Relaxed structures: I4/mcm Hf2Ge(101) on Fddd TiSi2(010)

5 cells of Hf2Ge(101) on 7 of TiSi2(010), with [10-1] along [001]; the film is strained by +1.7% and +1.1% in the plane and −0.6% along its normal. The learned potential PET-MAD placed the film on the substrate, for up to three pairs of terminations. DFT then relaxed up to 6 Å on each side of the interface, with the rest of the substrate held and the rest of the film rigid, and the same atoms of each slab alone.

The interface (30 Ge, 60 Hf, 84 Si and 42 Ti atoms), relaxed in r2SCAN+rVV10:
216
Lattice="0 8.5082 0 -16.7203 4.2541 0 0 0 38.4" pbc="T T F"
Si -5.982 2.115 7.483
Si -1.204 2.115 7.483
Si -13.148 6.37 7.483
Si -8.37 6.37 7.483
Si -3.593 6.37 7.483
Si -15.536 10.623 7.483
Si -10.759 10.623 7.483
Ti -16.715 4.252 8.017
Ti -11.938 4.252 8.017
Ti -7.161 4.252 8.017
Ti -2.383 4.252 8.017
Ti -14.326 8.506 8.017
Ti -9.549 8.506 8.017
Ti -4.772 8.506 8.017
Si -8.36 2.13 8.758
Si -3.583 2.13 8.758
Si -15.526 6.384 8.758
Si -10.749 6.384 8.758
Si -5.972 6.384 8.758
Si -1.194 6.384 8.758
Si -13.138 10.638 8.758
Si -14.33 4.255 9.162
Si -9.553 4.255 9.162
Si -4.775 4.255 9.162
Si -16.718 8.509 9.162
Si -11.941 8.509 9.162
Si -7.164 8.509 9.162
Si -2.387 8.509 9.162
Ti -5.974 2.128 10.09
Ti -1.197 2.128 10.09
Ti -13.14 6.383 10.09
Ti -8.362 6.383 10.09
Ti -3.585 6.383 10.09
Ti -15.528 10.636 10.09
Ti -10.751 10.636 10.09
Si -0.001 0.001 10.773
Si -11.944 4.255 10.773
Si -7.167 4.255 10.773
Si -2.389 4.255 10.773
Si -14.332 8.509 10.773
Si -9.555 8.509 10.773
Si -4.778 8.509 10.773
Si -3.587 2.126 11.33
Si -15.53 6.38 11.33
Si -10.752 6.38 11.33
Si -5.975 6.38 11.33
Si -1.198 6.38 11.33
Si -13.141 10.634 11.33
Si -8.364 10.634 11.33
Ti -14.331 4.255 12.063
Ti -9.554 4.255 12.063
Ti -4.777 4.255 12.063
Ti 0 4.255 12.063
Ti -11.943 8.509 12.063
Ti -7.166 8.509 12.063
Ti -2.388 8.509 12.063
Si -5.972 2.127 12.788
Si -1.194 2.127 12.788
Si -13.137 6.381 12.788
Si -8.36 6.381 12.788
Si -3.583 6.381 12.788
Si -15.526 10.635 12.788
Si -10.749 10.635 12.788
Si 0 0 13.409
Si -11.943 4.254 13.409
Si -7.166 4.254 13.409
Si -2.389 4.254 13.409
Si -14.332 8.508 13.409
Si -9.555 8.508 13.409
Si -4.777 8.508 13.409
Ti -3.564 2.126 14.138
Ti -15.526 6.383 14.125
Ti -5.963 6.378 14.146
Ti -10.747 6.378 14.19
Ti -1.188 6.383 14.153
Ti -13.141 10.645 14.178
Ti -8.367 10.625 14.155
Si -7.194 8.48 14.81
Si -9.556 4.24 14.875
Si -14.333 4.264 14.864
Si -4.749 4.251 14.858
Si -16.708 8.525 14.866
Si -11.958 8.499 14.892
Si -2.366 8.512 14.864
Si -5.967 2.107 15.331
Si -1.19 2.15 15.442
Si -3.565 6.38 15.424
Si -13.144 6.361 15.473
Si -8.361 6.354 15.504
Si -10.761 10.629 15.486
Si -15.527 10.675 15.478
Ti -9.595 8.474 16.137
Ti -4.777 8.509 16.136
Ti -7.16 4.218 16.157
Ti -11.889 4.266 16.231
Ti -2.353 4.28 16.245
Ti -14.34 8.527 16.231
Ti -0.026 0.018 16.27
Si -15.57 6.488 16.755
Si -3.523 2.123 16.888
Si -6.005 6.371 16.892
Si -13.086 10.53 16.885
Si -8.406 10.575 16.894
Si -1.194 6.383 17.095
Si -10.703 6.377 17.151
Si -9.52 4.218 17.45
Si -4.701 4.278 17.487
Si -7.163 8.479 17.474
Si -11.958 8.47 17.602
Si -2.307 8.554 17.654
Si -16.614 8.534 17.791
Ti -5.997 2.174 17.927
Ti -13.13 6.28 18.148
Ti -3.671 6.469 18.088
Ti -1.162 2.214 18.172
Si -15.153 4.691 18.242
Ti -15.479 10.738 18.164
Ti -10.786 10.598 18.329
Si -12.906 3.686 18.484
Ti -8.303 6.389 18.486
Si -4.868 8.557 18.626
Si -7.249 4.184 18.668
Si -9.314 8.629 18.659
Si -15.302 6.562 19.628
Si -1.608 6.157 19.673
Hf -13.606 8.867 19.834
Si -4.845 1.95 20.006
Hf -10.441 4.651 19.951
Hf -0.358 0.171 20.134
Hf -3.62 4.414 20.123
Ge -5.936 6.054 20.229
Hf -7.005 8.772 20.297
Ge -2.429 1.874 20.541
Ge -9.278 10.51 20.478
Ge -12.638 6.224 20.636
Ge -15.841 10.379 20.643
Hf -0.395 3.727 20.847
Hf -13.822 3.753 20.92
Hf -3.626 7.826 20.905
Hf -10.385 7.893 20.94
Hf -6.906 3.47 21.093
Hf -8.222 6.3 22.177
Hf -11.603 10.573 22.165
Hf -14.965 6.344 22.336
Hf -1.524 6.261 22.361
Hf -4.786 1.978 22.518
Ge -9.316 3.695 22.514
Ge -12.691 7.975 22.523
Ge -2.569 3.647 22.625
Ge -5.902 7.867 22.609
Ge -16.002 12.197 22.611
Hf -11.587 5.313 22.978
Hf -4.886 5.282 22.96
Hf -8.266 9.541 22.955
Hf -1.537 1.056 23.059
Hf -14.922 9.586 23.055
Hf -13.676 3.699 24.245
Hf -10.35 7.936 24.22
Hf -6.992 3.676 24.255
Hf -0.29 3.696 24.272
Hf -3.634 7.921 24.266
Ge -9.286 5.332 24.626
Ge -12.617 9.611 24.643
Ge -15.975 5.334 24.693
Ge -2.613 5.316 24.688
Ge -5.983 9.534 24.711
Hf -10.341 2.732 25.014
Hf -6.998 6.934 25.029
Hf -13.672 6.994 25.047
Hf -3.627 2.705 25.102
Hf -0.294 6.972 25.071
Hf -1.558 1.113 26.315
Hf -11.59 5.367 26.315
Hf -4.902 5.367 26.315
Hf -14.934 9.621 26.315
Hf -8.246 9.621 26.315
Ge -5.946 2.744 26.718
Ge -15.978 6.998 26.718
Ge -9.29 6.998 26.718
Ge -2.602 6.998 26.718
Ge -12.634 11.252 26.718
Hf -14.93 4.379 27.099
Hf -8.242 4.379 27.099
Hf -1.554 4.379 27.099
Hf -11.586 8.633 27.099
Hf -4.898 8.633 27.099
Hf -10.341 2.8 28.377
Hf -3.653 2.8 28.377
Hf -13.685 7.054 28.377
Hf -6.997 7.054 28.377
Hf -0.309 7.054 28.377
Ge -12.648 4.442 28.739
Ge -5.96 4.442 28.739
Ge -15.992 8.696 28.739
Ge -9.304 8.696 28.739
Ge -2.616 8.696 28.739
Hf -6.984 1.783 29.187
Hf -0.296 1.783 29.187
Hf -10.328 6.037 29.187
Hf -3.64 6.037 29.187
Hf -13.672 10.291 29.187
Hf -14.953 4.318 30.308
Hf -8.265 4.318 30.308
Hf -1.577 4.318 30.308
Hf -11.609 8.572 30.308
Hf -4.921 8.572 30.308
Ge -2.69 1.792 30.953
Hf -11.489 3.52 31.027
Hf -4.801 3.52 31.027
Ge -12.722 6.046 30.953
Ge -6.034 6.046 30.953
Hf -14.833 7.774 31.027
Hf -8.145 7.774 31.027
Hf -1.457 7.774 31.027
Ge -16.066 10.301 30.953
Ge -9.378 10.301 30.953

The strained slab of I4/mcm Hf2Ge(101) alone (30 Ge and 60 Hf atoms), relaxed in r2SCAN+rVV10:
90
Lattice="0 8.5082 0 -16.7203 4.2541 0 0 0 24" pbc="T T F"
Hf -0.233 0.401 6.662
Ge -2.521 1.972 6.675
Hf -10.265 4.655 6.662
Hf -3.577 4.655 6.662
Ge -12.553 6.226 6.675
Ge -5.865 6.226 6.675
Hf -13.609 8.91 6.662
Hf -6.921 8.909 6.662
Ge -15.897 10.48 6.675
Ge -9.209 10.48 6.675
Hf -13.632 3.688 7.371
Hf -6.944 3.688 7.371
Hf -0.256 3.687 7.371
Hf -10.288 7.942 7.371
Hf -3.6 7.942 7.371
Hf -4.848 2.007 8.481
Hf -14.88 6.261 8.481
Hf -8.192 6.261 8.481
Hf -1.504 6.261 8.481
Hf -11.536 10.515 8.481
Ge -9.225 3.606 8.939
Ge -2.537 3.606 8.939
Ge -12.569 7.86 8.939
Ge -5.881 7.86 8.939
Ge -15.913 12.114 8.939
Hf -1.501 1.002 9.287
Hf -11.533 5.256 9.287
Hf -4.845 5.256 9.286
Hf -14.877 9.51 9.287
Hf -8.189 9.51 9.287
Hf -13.628 3.685 10.587
Hf -6.94 3.685 10.587
Hf -0.251 3.685 10.587
Hf -10.284 7.939 10.587
Hf -3.595 7.939 10.587
Ge -15.922 5.313 10.948
Ge -9.234 5.313 10.948
Ge -2.546 5.313 10.948
Ge -12.578 9.567 10.948
Ge -5.89 9.567 10.948
Hf -10.293 2.718 11.373
Hf -3.605 2.718 11.373
Hf -13.637 6.972 11.373
Hf -6.949 6.972 11.373
Hf -0.261 6.972 11.373
Hf -1.519 1.093 12.618
Hf -11.551 5.347 12.618
Hf -4.863 5.347 12.618
Hf -14.895 9.601 12.618
Hf -8.207 9.601 12.618
Ge -5.907 2.724 13.021
Ge -15.939 6.978 13.021
Ge -9.251 6.978 13.021
Ge -2.563 6.978 13.021
Ge -12.595 11.232 13.021
Hf -14.891 4.359 13.402
Hf -8.203 4.359 13.402
Hf -1.514 4.359 13.402
Hf -11.547 8.613 13.402
Hf -4.859 8.613 13.402
Hf -10.302 2.78 14.68
Hf -3.614 2.78 14.68
Hf -13.646 7.034 14.68
Hf -6.958 7.034 14.68
Hf -0.27 7.034 14.68
Ge -12.609 4.422 15.042
Ge -5.92 4.422 15.042
Ge -15.953 8.676 15.042
Ge -9.264 8.676 15.042
Ge -2.576 8.676 15.042
Hf -0.257 1.763 15.49
Hf -10.289 6.017 15.49
Hf -3.601 6.017 15.49
Hf -13.633 10.271 15.49
Hf -6.945 10.271 15.49
Hf -14.914 4.298 16.612
Hf -8.226 4.298 16.612
Hf -1.538 4.298 16.612
Hf -11.57 8.552 16.612
Hf -4.882 8.552 16.612
Ge -2.651 1.773 17.256
Hf -11.45 3.5 17.331
Hf -4.762 3.5 17.331
Ge -12.683 6.027 17.256
Ge -5.995 6.027 17.256
Hf -14.794 7.754 17.331
Hf -8.106 7.754 17.331
Hf -1.418 7.754 17.331
Ge -16.027 10.281 17.256
Ge -9.339 10.281 17.256
